Relaxed structures from a DFT study of AlClF2 adsorbed on Al-terminated γ-TiAl(110)

They can include metastable forms and reference structures, such as a clean host or a free molecule. Learned potentials proposed many of the starting structures, and made any amorphous part.

A slab (Al49ClF2Ti36), relaxed in rev-vdW-DF2 with the first 48 atoms held:
88
Lattice="12.1905 0 0 -4.0635 11.2331 0 0 0 25" pbc="T T F"
Al 0 1.404 6
Al 4.064 1.404 6
Al 8.127 1.404 6
Al 0 4.212 6
Al 4.064 4.212 6
Al 8.127 4.212 6
Al 0 7.021 6
Al 4.064 7.021 6
Al 8.127 7.021 6
Al 0 9.829 6
Al 4.064 9.829 6
Al 8.127 9.829 6
Ti 2.032 0 7.404
Ti 6.095 0 7.404
Ti 10.159 0 7.404
Ti 2.032 2.808 7.404
Ti 6.095 2.808 7.404
Ti 10.159 2.808 7.404
Ti -2.032 5.617 7.404
Ti 2.032 5.617 7.404
Ti 6.095 5.617 7.404
Ti -2.032 8.425 7.404
Ti 2.032 8.425 7.404
Ti 6.095 8.425 7.404
Al 0 1.404 8.808
Al 4.064 1.404 8.808
Al 8.127 1.404 8.808
Al 0 4.212 8.808
Al 4.064 4.212 8.808
Al 8.127 4.212 8.808
Al 0 7.021 8.808
Al 4.064 7.021 8.808
Al 8.127 7.021 8.808
Al 0 9.829 8.808
Al 4.064 9.829 8.808
Al 8.127 9.829 8.808
Ti 2.032 0 10.212
Ti 6.095 0 10.212
Ti 10.159 0 10.212
Ti 2.032 2.808 10.212
Ti 6.095 2.808 10.212
Ti 10.159 2.808 10.212
Ti -2.032 5.617 10.212
Ti 2.032 5.617 10.212
Ti 6.095 5.617 10.212
Ti -2.032 8.425 10.212
Ti 2.032 8.425 10.212
Ti 6.095 8.425 10.212
Al -0.007 1.4 11.64
Al 4.07 1.405 11.64
Al 8.131 1.405 11.641
Al -0.002 4.207 11.636
Al 4.063 4.207 11.635
Al 8.129 4.218 11.629
Al 0 7.023 11.636
Al 4.06 7.016 11.628
Al 8.129 7.028 11.636
Al 0.006 9.828 11.64
Al 4.067 9.829 11.641
Al 8.121 9.832 11.64
Ti 10.157 2.807 13.045
Ti -2.022 5.617 13.041
Ti 2.021 5.606 13.038
Ti 6.093 5.626 13.032
Ti 6.093 8.427 13.043
Ti 2.046 0 13.059
Ti 6.113 0 13.055
Ti 10.125 0 13.101
Ti 2.028 2.798 13.059
Ti 6.115 2.814 13.06
Ti -2.033 8.434 13.06
Ti 2.048 8.419 13.06
Al 8.122 4.247 14.345
Al 4.052 6.986 14.345
Al 0.015 1.398 14.375
Al 4.084 1.404 14.378
Al -0.001 4.207 14.373
Al 4.066 4.208 14.358
Al 0.004 7.021 14.364
Al 8.129 7.029 14.367
Al 0.02 9.83 14.378
Al 8.142 9.831 14.374
Al 8.049 1.47 14.479
Al 3.983 9.764 14.479
Al 9.935 0 15.834
F 8.689 1.298 16.246
F 4.627 9.934 16.246
Cl 11.36 0.008 17.442

A slab (Al49ClF2Ti36), relaxed in rev-vdW-DF2 with the first 48 atoms held:
88
Lattice="12.1905 0 0 -4.0635 11.2331 0 0 0 25" pbc="T T F"
Al 0 1.404 6
Al 4.064 1.404 6
Al 8.127 1.404 6
Al 0 4.212 6
Al 4.064 4.212 6
Al 8.127 4.212 6
Al 0 7.021 6
Al 4.064 7.021 6
Al 8.127 7.021 6
Al 0 9.829 6
Al 4.064 9.829 6
Al 8.127 9.829 6
Ti 2.032 0 7.404
Ti 6.095 0 7.404
Ti 10.159 0 7.404
Ti 2.032 2.808 7.404
Ti 6.095 2.808 7.404
Ti 10.159 2.808 7.404
Ti -2.032 5.617 7.404
Ti 2.032 5.617 7.404
Ti 6.095 5.617 7.404
Ti -2.032 8.425 7.404
Ti 2.032 8.425 7.404
Ti 6.095 8.425 7.404
Al 0 1.404 8.808
Al 4.064 1.404 8.808
Al 8.127 1.404 8.808
Al 0 4.212 8.808
Al 4.064 4.212 8.808
Al 8.127 4.212 8.808
Al 0 7.021 8.808
Al 4.064 7.021 8.808
Al 8.127 7.021 8.808
Al 0 9.829 8.808
Al 4.064 9.829 8.808
Al 8.127 9.829 8.808
Ti 2.032 0 10.212
Ti 6.095 0 10.212
Ti 10.159 0 10.212
Ti 2.032 2.808 10.212
Ti 6.095 2.808 10.212
Ti 10.159 2.808 10.212
Ti -2.032 5.617 10.212
Ti 2.032 5.617 10.212
Ti 6.095 5.617 10.212
Ti -2.032 8.425 10.212
Ti 2.032 8.425 10.212
Ti 6.095 8.425 10.212
Al -0.001 1.404 11.631
Al 4.063 1.395 11.643
Al 8.129 1.404 11.63
Al 0.002 4.214 11.632
Al 4.059 4.208 11.631
Al 8.13 4.214 11.631
Al 0.001 7.029 11.635
Al 4.064 7.024 11.633
Al 8.126 7.023 11.633
Al 0.001 9.84 11.648
Al 4.071 9.823 11.648
Al 8.119 9.822 11.648
Ti 2.036 2.806 13.041
Ti 6.089 2.81 13.038
Ti 10.161 2.812 13.032
Ti -2.018 5.623 13.045
Ti 2.024 5.62 13.044
Ti 6.09 5.607 13.021
Ti 6.093 11.226 13.038
Ti -2.027 8.44 13.059
Ti 2.027 8.44 13.059
Ti 6.095 8.413 13.1
Ti -2.076 11.229 13.084
Ti 2.079 11.23 13.083
Al 4.041 6.998 14.34
Al 8.146 6.996 14.339
Al -0.009 1.43 14.357
Al 4.065 1.399 14.364
Al 8.136 1.433 14.358
Al 0.001 4.216 14.358
Al 4.059 4.212 14.362
Al 8.131 4.221 14.355
Al 0.002 7.03 14.372
Al 0.001 9.843 14.386
Al 4.015 9.857 14.518
Al 8.176 9.854 14.517
Al 6.095 8.608 15.853
F 4.685 9.701 16.287
F 7.505 9.702 16.285
Cl 6.097 7.13 17.408

A slab (Al49ClF2Ti36), relaxed in rev-vdW-DF2 with the first 48 atoms held:
88
Lattice="12.1905 0 0 -4.0635 11.2331 0 0 0 25" pbc="T T F"
Al 0 1.404 6
Al 4.064 1.404 6
Al 8.127 1.404 6
Al 0 4.212 6
Al 4.064 4.212 6
Al 8.127 4.212 6
Al 0 7.021 6
Al 4.064 7.021 6
Al 8.127 7.021 6
Al 0 9.829 6
Al 4.064 9.829 6
Al 8.127 9.829 6
Ti 2.032 0 7.404
Ti 6.095 0 7.404
Ti 10.159 0 7.404
Ti 2.032 2.808 7.404
Ti 6.095 2.808 7.404
Ti 10.159 2.808 7.404
Ti -2.032 5.617 7.404
Ti 2.032 5.617 7.404
Ti 6.095 5.617 7.404
Ti -2.032 8.425 7.404
Ti 2.032 8.425 7.404
Ti 6.095 8.425 7.404
Al 0 1.404 8.808
Al 4.064 1.404 8.808
Al 8.127 1.404 8.808
Al 0 4.212 8.808
Al 4.064 4.212 8.808
Al 8.127 4.212 8.808
Al 0 7.021 8.808
Al 4.064 7.021 8.808
Al 8.127 7.021 8.808
Al 0 9.829 8.808
Al 4.064 9.829 8.808
Al 8.127 9.829 8.808
Ti 2.032 0 10.212
Ti 6.095 0 10.212
Ti 10.159 0 10.212
Ti 2.032 2.808 10.212
Ti 6.095 2.808 10.212
Ti 10.159 2.808 10.212
Ti -2.032 5.617 10.212
Ti 2.032 5.617 10.212
Ti 6.095 5.617 10.212
Ti -2.032 8.425 10.212
Ti 2.032 8.425 10.212
Ti 6.095 8.425 10.212
Al 0.003 1.407 11.631
Al 4.066 1.406 11.632
Al 8.123 1.4 11.631
Al -0.001 4.215 11.634
Al 4.065 4.22 11.634
Al 8.127 4.216 11.632
Al -0.008 7.014 11.649
Al 4.064 7.032 11.648
Al 8.134 7.015 11.648
Al -0.001 9.829 11.632
Al 4.063 9.82 11.643
Al 8.129 9.83 11.63
Ti 2.034 0.005 13.032
Ti 10.153 0.003 13.038
Ti 2.048 2.815 13.046
Ti 6.087 2.811 13.044
Ti 10.152 2.799 13.021
Ti -2.033 8.419 13.037
Ti 2.037 11.23 13.041
Ti 2.038 5.632 13.06
Ti 6.092 5.632 13.058
Ti 10.157 5.605 13.101
Ti 1.989 8.421 13.086
Ti 6.142 8.422 13.081
Al 0.021 4.189 14.339
Al 8.104 4.19 14.339
Al 0.005 1.414 14.354
Al 4.065 1.407 14.358
Al 8.122 1.403 14.361
Al 4.068 4.223 14.373
Al 4.068 7.035 14.386
Al 4.066 9.824 14.364
Al -0.009 9.855 14.358
Al 8.135 9.859 14.357
Al 0.046 7.047 14.517
Al 8.076 7.049 14.519
Al -2.035 5.801 15.853
F -0.625 6.892 16.288
F 8.747 6.897 16.285
Cl 10.137 4.321 17.405

A slab (Al49ClF2Ti36), relaxed in rev-vdW-DF2 with the first 48 atoms held:
88
Lattice="12.1905 0 0 -4.0635 11.2331 0 0 0 25" pbc="T T F"
Al 0 1.404 6
Al 4.064 1.404 6
Al 8.127 1.404 6
Al 0 4.212 6
Al 4.064 4.212 6
Al 8.127 4.212 6
Al 0 7.021 6
Al 4.064 7.021 6
Al 8.127 7.021 6
Al 0 9.829 6
Al 4.064 9.829 6
Al 8.127 9.829 6
Ti 2.032 0 7.404
Ti 6.095 0 7.404
Ti 10.159 0 7.404
Ti 2.032 2.808 7.404
Ti 6.095 2.808 7.404
Ti 10.159 2.808 7.404
Ti -2.032 5.617 7.404
Ti 2.032 5.617 7.404
Ti 6.095 5.617 7.404
Ti -2.032 8.425 7.404
Ti 2.032 8.425 7.404
Ti 6.095 8.425 7.404
Al 0 1.404 8.808
Al 4.064 1.404 8.808
Al 8.127 1.404 8.808
Al 0 4.212 8.808
Al 4.064 4.212 8.808
Al 8.127 4.212 8.808
Al 0 7.021 8.808
Al 4.064 7.021 8.808
Al 8.127 7.021 8.808
Al 0 9.829 8.808
Al 4.064 9.829 8.808
Al 8.127 9.829 8.808
Ti 2.032 0 10.212
Ti 6.095 0 10.212
Ti 10.159 0 10.212
Ti 2.032 2.808 10.212
Ti 6.095 2.808 10.212
Ti 10.159 2.808 10.212
Ti -2.032 5.617 10.212
Ti 2.032 5.617 10.212
Ti 6.095 5.617 10.212
Ti -2.032 8.425 10.212
Ti 2.032 8.425 10.212
Ti 6.095 8.425 10.212
Al 0.002 1.412 11.636
Al 4.064 1.406 11.636
Al 8.124 1.399 11.628
Al -0.006 4.216 11.641
Al 4.07 4.212 11.64
Al 8.131 4.212 11.641
Al -0.007 7.016 11.641
Al 4.07 7.021 11.64
Al 8.132 7.022 11.641
Al -0.002 9.823 11.635
Al 4.063 9.824 11.635
Al 8.129 9.835 11.63
Ti 2.042 0.001 13.041
Ti 10.156 0.01 13.033
Ti 10.155 2.81 13.044
Ti -2.033 8.424 13.044
Ti 2.021 11.222 13.037
Ti 2.032 2.817 13.06
Ti 6.111 2.803 13.059
Ti 2.046 5.616 13.059
Ti 6.114 5.617 13.055
Ti 10.124 5.617 13.102
Ti 2.027 8.414 13.059
Ti 6.114 8.431 13.06
Al 8.115 1.37 14.345
Al 8.122 9.864 14.346
Al 0.003 1.413 14.367
Al 4.068 1.404 14.364
Al 0.014 4.215 14.375
Al 4.084 4.214 14.378
Al 0.014 7.014 14.375
Al 4.084 7.021 14.378
Al -0.001 9.823 14.373
Al 4.065 9.825 14.358
Al 8.045 4.147 14.48
Al 8.049 7.088 14.48
Al 9.932 5.614 15.838
F 8.685 4.319 16.248
F 8.687 6.911 16.249
Cl -0.832 5.613 17.446
